Relaxed structures from a DFT study of interstitial O at the coincidence interface of Si-terminated NiSi2(111) with Ta-terminated WC-type TaN(0001)

They can include metastable forms and reference structures, such as a clean host or a free molecule. Learned potentials proposed many of the starting structures, and made any amorphous part.

A periodic cell (N36Ni35OSi70Ta48), relaxed in r2SCAN with the first 45 atoms held:
190
Lattice="9.52 3.2978 0 -7.616 6.5957 0 0 0 26.9676" pbc="T T T"
Si 3.81 4.396 0.139
N -1.902 5.495 21.661
N 4.791 1.666 21.769
N 1.925 2.19 21.811
N -0.964 2.732 21.757
N 6.663 3.867 21.811
N 0.955 4.912 21.769
N -4.764 6.065 21.757
N -7.614 6.595 21.839
N 5.684 6.611 21.769
N 2.842 7.132 21.811
N 0.023 7.69 21.757
N 3.81 4.396 21.869
Ta -2.245 3.911 23.131
Ta -0.358 5.991 23.131
Ta -3.103 6.585 23.131
Ta 6.404 2.234 23.228
Ta 0.64 3.231 23.228
Ta 4.386 7.724 23.228
Ta -1.256 1.156 23.312
Ta -5.983 7.106 23.312
Ta 1.533 8.225 23.312
Ta 3.572 2.708 23.351
Ta 5.392 5.034 23.351
Ta 2.467 5.447 23.351
Si -1.953 3.098 25.421
Si 5.538 3.337 25.393
Si 2.029 3.43 25.393
Si 3.864 6.422 25.393
Si -7.614 6.595 25.382
Si -3.953 6.738 25.421
Si 0.2 6.65 25.421
Ni -1.902 5.495 25.767
Ni 0.037 2.178 26.053
Ni -5.744 5.476 26.053
Ni 0.002 8.833 26.053
Ni 3.757 2.24 26.371
Ni 5.704 5.428 26.371
Ni 1.97 5.52 26.371
Si -3.798 4.416 26.811
Si -0.019 4.393 26.811
Si -1.889 7.677 26.811
Si 1.878 1.098 26.934
Si 7.633 4.372 26.934
Si 1.92 7.719 26.934
Si -1.883 5.503 1.292
Si 0.022 2.202 1.435
Si -5.69 5.506 1.436
Si 0.03 8.802 1.435
Si 3.831 2.225 1.625
Si 1.949 5.502 1.627
Si 5.726 5.49 1.624
Ni -0.021 4.385 2.227
Ni -3.772 4.455 2.233
Ni -1.832 7.673 2.231
Ni 1.902 1.088 2.296
Ni 7.681 4.387 2.294
Ni 1.931 7.747 2.302
Ni 3.84 4.408 2.445
Si -1.893 3.307 3.046
Si -3.76 6.626 3.042
Si 0.045 6.581 3.046
Si 0.036 0.015 3.108
Si 1.905 3.302 3.056
Si 5.768 3.286 3.058
Si 3.849 6.636 3.064
Si 1.955 1.115 4.619
Si 0.019 4.395 4.576
Si 7.686 4.408 4.618
Si -3.75 4.45 4.585
Si -1.811 7.691 4.581
Si 1.959 7.733 4.626
Si 3.866 4.418 4.692
Ni 0.066 0.033 5.446
Ni -1.887 3.305 5.383
Ni 1.938 3.322 5.363
Ni 5.784 3.297 5.368
Ni 0.09 6.572 5.382
Ni 3.872 6.636 5.38
Ni -3.723 6.656 5.377
Si -5.613 5.528 6.143
Si 0.056 8.784 6.133
Si 3.862 2.246 6.176
Si 0.051 2.254 6.168
Si -1.839 5.511 6.176
Si 1.988 5.505 6.204
Si 5.754 5.499 6.185
Si 0.093 0.044 7.741
Si -1.841 3.338 7.735
Si 5.775 3.303 7.709
Si 1.976 3.357 7.706
Si -3.686 6.641 7.734
Si 0.08 6.581 7.734
Si 3.908 6.615 7.72
Ni -5.58 5.505 8.419
Ni 0.048 8.796 8.404
Ni 0.107 2.292 8.466
Ni 3.875 2.275 8.488
Ni -1.817 5.514 8.468
Ni 2.026 5.502 8.545
Ni 5.757 5.495 8.507
Si 7.732 4.431 9.134
Si 2.006 1.115 9.206
Si 1.97 7.735 9.155
Si -3.643 4.422 9.401
Si 3.895 4.414 9.44
Si -1.849 7.671 9.371
Si 0.045 4.515 9.469
Si -5.617 5.469 10.674
Si 0.119 8.898 10.693
Si 0.196 2.342 10.785
Si 5.827 5.499 10.843
Si 3.9 2.253 10.852
Si 2.022 5.536 10.907
Ni 7.876 4.473 11.348
Ni 1.996 7.803 11.387
Ni 1.985 1.072 11.454
Ni -1.738 8.006 11.611
Ni -3.731 4.246 11.755
Ni 3.924 4.435 11.879
Ni 0.223 4.519 11.895
Si -7.533 6.618 12.335
Si -1.573 3.121 12.374
Si 2.029 3.183 12.424
Si 6.111 3.606 12.387
Si -1.925 5.638 12.414
Si 3.728 6.678 12.404
Si 0.187 6.99 12.375
Si -4.448 6.182 12.622
O -2.868 8.238 13.478
Ta 8.189 4.41 14.411
Ta 1.61 8.197 14.44
Ta 1.567 0.571 14.491
Ta 5.331 4.977 14.541
Ta 2.529 5.441 14.519
Ta 3.486 2.759 14.586
Ta 0.585 3.308 14.569
Ta -2.306 3.858 14.633
Ta -5.071 4.413 14.608
Ta -0.312 5.974 14.606
Ta -1.253 8.76 14.571
Ta -3.144 6.618 14.676
N 9.508 3.294 15.929
N 1.895 2.217 16.01
N -0.993 2.727 16.003
N 6.643 3.835 15.97
N 3.794 4.396 16.027
N 0.953 4.921 16.043
N -4.774 6.065 16.039
N 2.848 7.12 15.991
N 0.018 7.681 16
N 4.759 1.668 16.073
N -1.911 5.487 16.084
N 5.686 6.577 16.067
Ta 1.571 0.552 17.437
Ta 8.242 4.385 17.419
Ta 1.585 8.243 17.424
Ta 6.353 2.2 17.458
Ta 3.479 2.753 17.477
Ta 0.624 3.287 17.457
Ta -2.234 3.834 17.471
Ta 5.385 4.937 17.461
Ta 2.532 5.492 17.459
Ta -0.316 6.042 17.462
Ta -3.182 6.597 17.486
Ta 4.428 7.694 17.468
N 4.76 1.662 18.908
N 1.9 2.192 18.91
N -0.956 2.728 18.892
N 9.513 3.295 18.89
N 6.664 3.851 18.901
N 3.803 4.397 18.923
N 0.958 4.935 18.9
N -1.905 5.492 18.892
N -4.781 6.049 18.902
N 5.694 6.584 18.906
N 2.843 7.141 18.903
N 0.01 7.7 18.892
Ta 6.356 2.209 20.349
Ta 0.638 3.282 20.349
Ta -2.23 3.835 20.317
Ta -0.306 6.042 20.315
Ta -3.179 6.605 20.321
Ta 1.58 0.551 20.363
Ta 3.494 2.753 20.384
Ta 8.248 4.39 20.358
Ta 5.386 4.946 20.381
Ta 2.54 5.488 20.38
Ta 4.425 7.694 20.352
Ta 1.59 8.244 20.359

A periodic cell (N36Ni35OSi70Ta48), relaxed in r2SCAN with the first 45 atoms held:
190
Lattice="9.52 3.2978 0 -7.616 6.5957 0 0 0 26.9676" pbc="T T T"
Si 3.81 4.396 0.139
N -1.902 5.495 21.661
N 4.791 1.666 21.769
N 1.925 2.19 21.811
N -0.964 2.732 21.757
N 6.663 3.867 21.811
N 0.955 4.912 21.769
N -4.764 6.065 21.757
N -7.614 6.595 21.839
N 5.684 6.611 21.769
N 2.842 7.132 21.811
N 0.023 7.69 21.757
N 3.81 4.396 21.869
Ta -2.245 3.911 23.131
Ta -0.358 5.991 23.131
Ta -3.103 6.585 23.131
Ta 6.404 2.234 23.228
Ta 0.64 3.231 23.228
Ta 4.386 7.724 23.228
Ta -1.256 1.156 23.312
Ta -5.983 7.106 23.312
Ta 1.533 8.225 23.312
Ta 3.572 2.708 23.351
Ta 5.392 5.034 23.351
Ta 2.467 5.447 23.351
Si -1.953 3.098 25.421
Si 5.538 3.337 25.393
Si 2.029 3.43 25.393
Si 3.864 6.422 25.393
Si -7.614 6.595 25.382
Si -3.953 6.738 25.421
Si 0.2 6.65 25.421
Ni -1.902 5.495 25.767
Ni 0.037 2.178 26.053
Ni -5.744 5.476 26.053
Ni 0.002 8.833 26.053
Ni 3.757 2.24 26.371
Ni 5.704 5.428 26.371
Ni 1.97 5.52 26.371
Si -3.798 4.416 26.811
Si -0.019 4.393 26.811
Si -1.889 7.677 26.811
Si 1.878 1.098 26.934
Si 7.633 4.372 26.934
Si 1.92 7.719 26.934
Si -1.901 5.504 1.292
Si -0.001 2.2 1.434
Si -5.713 5.507 1.434
Si 0.006 8.801 1.434
Si 3.804 2.226 1.626
Si 1.925 5.5 1.626
Si 5.701 5.491 1.624
Ni -0.045 4.382 2.231
Ni -3.798 4.459 2.228
Ni -1.86 7.676 2.232
Ni 1.871 1.086 2.296
Ni 7.651 4.386 2.298
Ni 1.904 7.743 2.295
Ni 3.812 4.409 2.447
Si -1.927 3.308 3.044
Si -3.792 6.629 3.042
Si 0.014 6.582 3.04
Si 0.001 0.01 3.107
Si 1.878 3.299 3.06
Si 5.736 3.286 3.066
Si 3.821 6.639 3.06
Si 1.895 1.11 4.618
Si -0.032 4.391 4.58
Si 7.628 4.407 4.623
Si -3.803 4.459 4.579
Si -1.866 7.695 4.58
Si 1.904 7.726 4.618
Si 3.812 4.421 4.696
Ni 0.001 0.017 5.444
Ni -1.953 3.309 5.384
Ni 1.888 3.315 5.372
Ni 5.724 3.301 5.386
Ni 0.029 6.57 5.373
Ni 3.823 6.646 5.372
Ni -3.786 6.664 5.376
Si -0.018 2.245 6.138
Si -0.01 8.776 6.142
Si 3.806 2.245 6.2
Si -5.672 5.533 6.151
Si -1.906 5.518 6.165
Si 1.934 5.511 6.178
Si 5.689 5.505 6.196
Si 0 0.028 7.735
Si -1.942 3.348 7.734
Si 1.904 3.35 7.71
Si 5.694 3.304 7.728
Si 0 6.581 7.725
Si 3.84 6.637 7.713
Si -3.774 6.651 7.73
Ni 0.001 2.289 8.417
Ni -5.662 5.522 8.437
Ni -0.046 8.774 8.423
Ni 3.802 2.267 8.541
Ni -1.912 5.529 8.455
Ni 1.961 5.514 8.502
Ni 5.668 5.507 8.535
Si 7.635 4.412 9.108
Si 1.895 1.123 9.18
Si 1.903 7.743 9.154
Si -0.023 4.507 9.343
Si -3.746 4.443 9.4
Si 3.804 4.42 9.428
Si -1.944 7.649 9.428
Si 0.037 2.278 10.701
Si -5.679 5.518 10.743
Si -0.053 8.827 10.731
Si 3.792 2.264 10.916
Si 5.645 5.501 10.905
Si 1.964 5.569 10.863
Ni 7.657 4.406 11.315
Ni 1.821 1.128 11.415
Ni 1.915 7.835 11.377
Ni 0.113 4.559 11.642
Ni -3.854 4.348 11.77
Ni -1.967 7.838 11.796
Si -1.808 3.283 11.932
Ni 3.808 4.439 11.899
Si -0.02 0.034 12.343
Si 1.912 3.241 12.409
Si 5.892 3.467 12.442
Si -4.17 6.617 12.389
Si 3.631 6.712 12.43
Si 0.159 6.966 12.368
Si -1.904 5.612 12.493
O -1.06 2.788 13.431
Ta 1.628 0.566 14.447
Ta 1.624 8.184 14.423
Ta 3.521 2.767 14.542
Ta 8.204 4.339 14.489
Ta 2.55 5.439 14.542
Ta 0.602 3.308 14.603
Ta -2.291 3.865 14.64
Ta -5.035 4.428 14.587
Ta 5.344 4.95 14.559
Ta -0.292 5.999 14.62
Ta -3.141 6.661 14.641
Ta -1.266 8.738 14.585
N 1.902 9.883 15.927
N 1.912 2.214 15.989
N -0.979 2.724 16.035
N 6.649 3.826 15.995
N 3.808 4.389 16.03
N 0.972 4.921 16.049
N -4.765 6.077 16.027
N 2.874 7.125 15.982
N 0.032 7.674 16.019
N 4.768 1.669 16.064
N -1.911 5.479 16.067
N 5.701 6.593 16.061
Ta 1.581 0.552 17.427
Ta 8.25 4.381 17.435
Ta 1.596 8.241 17.423
Ta 3.49 2.748 17.466
Ta 0.636 3.285 17.462
Ta -2.227 3.838 17.476
Ta 5.395 4.939 17.466
Ta 2.545 5.492 17.462
Ta -0.307 6.038 17.464
Ta -3.175 6.599 17.474
Ta 4.437 7.698 17.459
Ta -1.258 8.79 17.462
N 4.764 1.661 18.905
N 1.91 2.189 18.906
N -0.95 2.728 18.897
N 6.668 3.848 18.907
N 3.809 4.394 18.92
N 0.966 4.936 18.904
N -1.901 5.494 18.89
N -4.774 6.05 18.895
N 5.698 6.586 18.907
N 2.851 7.142 18.902
N 0.016 7.698 18.893
N 1.906 9.888 18.892
Ta -2.228 3.836 20.319
Ta -0.303 6.042 20.316
Ta -3.176 6.605 20.318
Ta 1.585 0.551 20.361
Ta 6.358 2.208 20.35
Ta 3.497 2.752 20.382
Ta 0.642 3.281 20.35
Ta 8.251 4.389 20.362
Ta 5.388 4.946 20.383
Ta 2.543 5.487 20.381
Ta 4.429 7.695 20.35
Ta 1.594 8.243 20.359

A periodic cell (N36Ni35OSi70Ta48), relaxed in r2SCAN with the first 45 atoms held:
190
Lattice="9.52 3.2978 0 -7.616 6.5957 0 0 0 26.9676" pbc="T T T"
Si 3.81 4.396 0.139
N -1.902 5.495 21.661
N 4.791 1.666 21.769
N 1.925 2.19 21.811
N -0.964 2.732 21.757
N 6.663 3.867 21.811
N 0.955 4.912 21.769
N -4.764 6.065 21.757
N -7.614 6.595 21.839
N 5.684 6.611 21.769
N 2.842 7.132 21.811
N 0.023 7.69 21.757
N 3.81 4.396 21.869
Ta -2.245 3.911 23.131
Ta -0.358 5.991 23.131
Ta -3.103 6.585 23.131
Ta 6.404 2.234 23.228
Ta 0.64 3.231 23.228
Ta 4.386 7.724 23.228
Ta -1.256 1.156 23.312
Ta -5.983 7.106 23.312
Ta 1.533 8.225 23.312
Ta 3.572 2.708 23.351
Ta 5.392 5.034 23.351
Ta 2.467 5.447 23.351
Si -1.953 3.098 25.421
Si 5.538 3.337 25.393
Si 2.029 3.43 25.393
Si 3.864 6.422 25.393
Si -7.614 6.595 25.382
Si -3.953 6.738 25.421
Si 0.2 6.65 25.421
Ni -1.902 5.495 25.767
Ni 0.037 2.178 26.053
Ni -5.744 5.476 26.053
Ni 0.002 8.833 26.053
Ni 3.757 2.24 26.371
Ni 5.704 5.428 26.371
Ni 1.97 5.52 26.371
Si -3.798 4.416 26.811
Si -0.019 4.393 26.811
Si -1.889 7.677 26.811
Si 1.878 1.098 26.934
Si 7.633 4.372 26.934
Si 1.92 7.719 26.934
Si -1.902 5.501 1.292
Si -0.001 2.199 1.432
Si -5.714 5.505 1.433
Si 0.007 8.798 1.434
Si 3.802 2.22 1.625
Si 1.925 5.497 1.625
Si 5.7 5.486 1.625
Ni -0.044 4.381 2.23
Ni -3.801 4.455 2.224
Ni -1.86 7.671 2.228
Ni 1.868 1.083 2.297
Ni 7.654 4.383 2.294
Ni 1.905 7.74 2.297
Ni 3.81 4.401 2.446
Si -1.927 3.306 3.038
Si -3.793 6.625 3.039
Si 0.013 6.581 3.041
Si 0.001 0.006 3.112
Si 1.876 3.294 3.064
Si 5.739 3.283 3.06
Si 3.82 6.631 3.058
Si 1.892 1.105 4.621
Si -0.03 4.389 4.578
Si 7.633 4.406 4.617
Si -3.807 4.452 4.572
Si -1.865 7.691 4.576
Si 1.907 7.721 4.621
Si 3.813 4.407 4.694
Ni -1.951 3.312 5.369
Ni 1.886 3.307 5.381
Ni 5.734 3.296 5.373
Ni 0.03 6.57 5.372
Ni 3.823 6.626 5.369
Ni -3.785 6.658 5.371
Ni -0.001 0.012 5.453
Si -0.026 2.244 6.144
Si -5.671 5.514 6.139
Si 3.815 2.241 6.188
Si -1.904 5.514 6.166
Si 1.929 5.503 6.182
Si 5.699 5.497 6.189
Si -0.011 8.771 6.155
Si -0.003 0.016 7.743
Si -1.936 3.343 7.721
Si 1.899 3.342 7.719
Si 5.709 3.301 7.715
Si -3.772 6.638 7.719
Si -0.004 6.576 7.721
Si 3.841 6.604 7.71
Ni -0.012 2.283 8.428
Ni -5.652 5.478 8.423
Ni -0.049 8.769 8.443
Ni 3.823 2.273 8.521
Ni -1.911 5.522 8.458
Ni 1.943 5.504 8.506
Ni 5.691 5.498 8.521
Si 1.901 1.102 9.085
Si 7.636 4.409 9.161
Si 1.899 7.735 9.156
Si -3.715 4.415 9.423
Si 3.824 4.436 9.411
Si -0.056 4.493 9.39
Si -1.939 7.632 9.434
Si 0.023 2.266 10.734
Si -5.668 5.448 10.726
Si -0.059 8.812 10.743
Si 1.923 5.59 10.838
Si 3.829 2.248 10.874
Si 5.731 5.506 10.885
Ni 1.853 1.051 11.272
Ni 7.696 4.37 11.386
Ni 1.905 7.809 11.389
Ni -3.833 4.315 11.798
Ni 0.082 4.489 11.761
Ni -1.975 7.812 11.808
Ni 3.846 4.484 11.861
Si 1.949 3.345 12.092
Si 0.018 0.015 12.334
Si -4.145 6.557 12.334
Si -1.684 3.026 12.376
Si 5.872 3.442 12.444
Si 3.635 6.712 12.439
Si 0.126 6.964 12.381
Si -1.904 5.523 12.456
O 1.945 2.287 13.444
Ta 8.173 4.374 14.413
Ta 1.614 8.193 14.43
Ta 2.549 5.466 14.538
Ta -6.015 7.144 14.508
Ta 3.545 2.777 14.611
Ta 0.594 3.311 14.604
Ta -2.288 3.857 14.624
Ta -5.029 4.429 14.593
Ta 5.348 4.973 14.558
Ta -0.295 5.978 14.622
Ta -3.127 6.63 14.615
Ta -1.262 8.733 14.578
N 1.903 9.882 15.922
N 1.907 2.208 16.026
N -0.97 2.734 16.01
N 6.649 3.84 15.98
N 3.813 4.393 16.038
N -4.765 6.076 16.028
N 2.873 7.128 15.987
N 0.032 7.673 16.013
N 4.763 1.671 16.062
N 0.961 4.914 16.051
N -1.901 5.498 16.075
N 5.696 6.587 16.063
Ta 1.579 0.55 17.442
Ta 8.251 4.386 17.419
Ta 1.596 8.242 17.424
Ta 3.493 2.751 17.483
Ta 0.632 3.287 17.468
Ta -2.224 3.84 17.469
Ta 5.397 4.941 17.467
Ta 2.544 5.493 17.463
Ta -0.308 6.043 17.468
Ta -3.174 6.602 17.47
Ta 4.437 7.697 17.463
Ta -1.257 8.795 17.457
N 4.766 1.66 18.909
N 1.907 2.191 18.911
N -0.952 2.729 18.895
N 6.671 3.85 18.901
N 3.81 4.398 18.925
N 0.966 4.938 18.905
N -1.902 5.495 18.888
N -4.771 6.05 18.898
N 5.701 6.588 18.905
N 2.851 7.142 18.902
N 0.016 7.701 18.892
N 1.902 9.89 18.892
Ta 6.359 2.209 20.349
Ta -2.227 3.836 20.317
Ta -0.303 6.043 20.317
Ta -3.175 6.605 20.318
Ta 1.584 0.551 20.364
Ta 3.498 2.753 20.387
Ta 0.641 3.283 20.352
Ta 8.251 4.39 20.359
Ta 5.389 4.947 20.383
Ta 2.543 5.488 20.382
Ta 4.429 7.695 20.351
Ta 1.593 8.244 20.36

A periodic cell (N36Ni35OSi70Ta48), relaxed in r2SCAN with the first 45 atoms held:
190
Lattice="9.52 3.2978 0 -7.616 6.5957 0 0 0 26.9676" pbc="T T T"
Si 3.81 4.396 0.139
N -1.902 5.495 21.661
N 4.791 1.666 21.769
N 1.925 2.19 21.811
N -0.964 2.732 21.757
N 6.663 3.867 21.811
N 0.955 4.912 21.769
N -4.764 6.065 21.757
N -7.614 6.595 21.839
N 5.684 6.611 21.769
N 2.842 7.132 21.811
N 0.023 7.69 21.757
N 3.81 4.396 21.869
Ta -2.245 3.911 23.131
Ta -0.358 5.991 23.131
Ta -3.103 6.585 23.131
Ta 6.404 2.234 23.228
Ta 0.64 3.231 23.228
Ta 4.386 7.724 23.228
Ta -1.256 1.156 23.312
Ta -5.983 7.106 23.312
Ta 1.533 8.225 23.312
Ta 3.572 2.708 23.351
Ta 5.392 5.034 23.351
Ta 2.467 5.447 23.351
Si -1.953 3.098 25.421
Si 5.538 3.337 25.393
Si 2.029 3.43 25.393
Si 3.864 6.422 25.393
Si -7.614 6.595 25.382
Si -3.953 6.738 25.421
Si 0.2 6.65 25.421
Ni -1.902 5.495 25.767
Ni 0.037 2.178 26.053
Ni -5.744 5.476 26.053
Ni 0.002 8.833 26.053
Ni 3.757 2.24 26.371
Ni 5.704 5.428 26.371
Ni 1.97 5.52 26.371
Si -3.798 4.416 26.811
Si -0.019 4.393 26.811
Si -1.889 7.677 26.811
Si 1.878 1.098 26.934
Si 7.633 4.372 26.934
Si 1.92 7.719 26.934
Si -1.902 5.496 1.291
Si -0.001 2.194 1.431
Si -5.713 5.5 1.431
Si 0.007 8.794 1.431
Si 3.801 2.217 1.622
Si 1.926 5.493 1.622
Si 5.701 5.479 1.622
Ni -3.801 4.444 2.219
Ni -0.041 4.377 2.221
Ni -1.863 7.668 2.22
Ni 1.869 1.078 2.295
Ni 7.655 4.376 2.294
Ni 1.906 7.736 2.295
Ni 3.81 4.397 2.443
Si -1.922 3.301 3.026
Si -3.793 6.612 3.025
Si 0.01 6.576 3.026
Si 0.002 0 3.107
Si 1.877 3.29 3.055
Si 5.737 3.276 3.054
Si 3.819 6.626 3.054
Si 1.895 1.09 4.615
Si -3.807 4.43 4.563
Si -0.025 4.381 4.565
Si 7.633 4.394 4.613
Si -1.874 7.681 4.564
Si 1.902 7.711 4.615
Si 3.81 4.398 4.687
Ni 0.001 0.001 5.447
Ni -1.939 3.302 5.35
Ni 1.888 3.294 5.369
Ni 5.728 3.285 5.368
Ni -3.785 6.627 5.35
Ni 0.017 6.564 5.351
Ni 3.815 6.616 5.368
Si -0.021 2.231 6.137
Si -5.671 5.503 6.136
Si -0.014 8.76 6.138
Si 3.811 2.209 6.155
Si -1.902 5.497 6.162
Si 1.914 5.493 6.156
Si 5.706 5.494 6.156
Si 0.003 0.001 7.738
Si -1.915 3.33 7.7
Si 1.903 3.325 7.703
Si 5.696 3.283 7.702
Si -3.771 6.594 7.701
Si -0.016 6.57 7.701
Si 3.836 6.589 7.703
Ni 0.007 2.269 8.42
Ni -5.651 5.461 8.419
Ni -0.059 8.765 8.421
Ni 3.811 2.211 8.468
Ni -1.901 5.498 8.462
Ni 1.918 5.494 8.469
Ni 5.707 5.492 8.469
Si 1.902 1.082 9.129
Si 7.638 4.405 9.131
Si 1.893 7.711 9.13
Si 3.811 4.399 9.246
Si -3.713 4.398 9.42
Si -0.043 4.479 9.42
Si -1.949 7.616 9.421
Si 0.044 2.262 10.716
Si -5.675 5.429 10.717
Si -0.073 8.798 10.717
Si 3.782 2.177 10.834
Si 1.901 5.532 10.834
Si 5.749 5.483 10.834
Ni 1.827 1.001 11.348
Ni 7.744 4.376 11.35
Ni 1.861 7.812 11.348
Ni 3.811 4.398 11.462
Ni -3.824 4.283 11.793
Ni 0.112 4.438 11.793
Ni -1.993 7.768 11.795
Si 1.864 3.026 12.323
Si 5.968 3.398 12.324
Si -7.614 6.595 12.329
Si 3.597 6.766 12.322
Si -1.677 3.013 12.372
Si -4.165 6.543 12.371
Si 0.136 6.935 12.373
Si -1.9 5.496 12.456
O 3.809 4.397 13.495
Ta 1.613 0.582 14.433
Ta 8.211 4.4 14.432
Ta 1.605 8.206 14.433
Ta 3.505 2.744 14.632
Ta 0.601 3.326 14.561
Ta -2.282 3.858 14.623
Ta -5.032 4.411 14.56
Ta 5.392 4.958 14.633
Ta 2.531 5.487 14.633
Ta -0.294 5.985 14.623
Ta -3.13 6.642 14.622
Ta -1.276 8.749 14.561
N -7.614 6.595 15.913
N 1.907 2.211 16.005
N -0.968 2.73 16.015
N 6.655 3.84 16.005
N -4.764 6.069 16.015
N 2.87 7.137 16.005
N 0.026 7.687 16.015
N 4.762 1.667 16.068
N 3.81 4.396 16.073
N 0.971 4.935 16.069
N -1.902 5.495 16.078
N 5.697 6.585 16.069
Ta 1.582 0.55 17.425
Ta 8.255 4.389 17.425
Ta 1.593 8.249 17.425
Ta 3.489 2.746 17.491
Ta 0.634 3.287 17.457
Ta -2.221 3.841 17.471
Ta -5.082 4.403 17.457
Ta 5.399 4.942 17.492
Ta 2.542 5.5 17.492
Ta -0.31 6.047 17.471
Ta -3.176 6.599 17.47
Ta -1.258 8.796 17.457
N 4.767 1.659 18.911
N 1.904 2.19 18.91
N -0.948 2.731 18.894
N 6.674 3.849 18.91
N 3.81 4.396 18.936
N 0.961 4.936 18.911
N -1.902 5.495 18.89
N -4.774 6.051 18.894
N -7.614 6.595 18.889
N 5.702 6.593 18.911
N 2.852 7.15 18.91
N 0.015 7.704 18.894
Ta -2.226 3.837 20.318
Ta -0.304 6.044 20.318
Ta -3.176 6.606 20.318
Ta 1.584 0.551 20.36
Ta 6.359 2.209 20.351
Ta 3.497 2.752 20.389
Ta 0.641 3.282 20.352
Ta 8.252 4.391 20.36
Ta 5.39 4.947 20.389
Ta 2.543 5.489 20.389
Ta 4.43 7.697 20.351
Ta 1.593 8.246 20.36
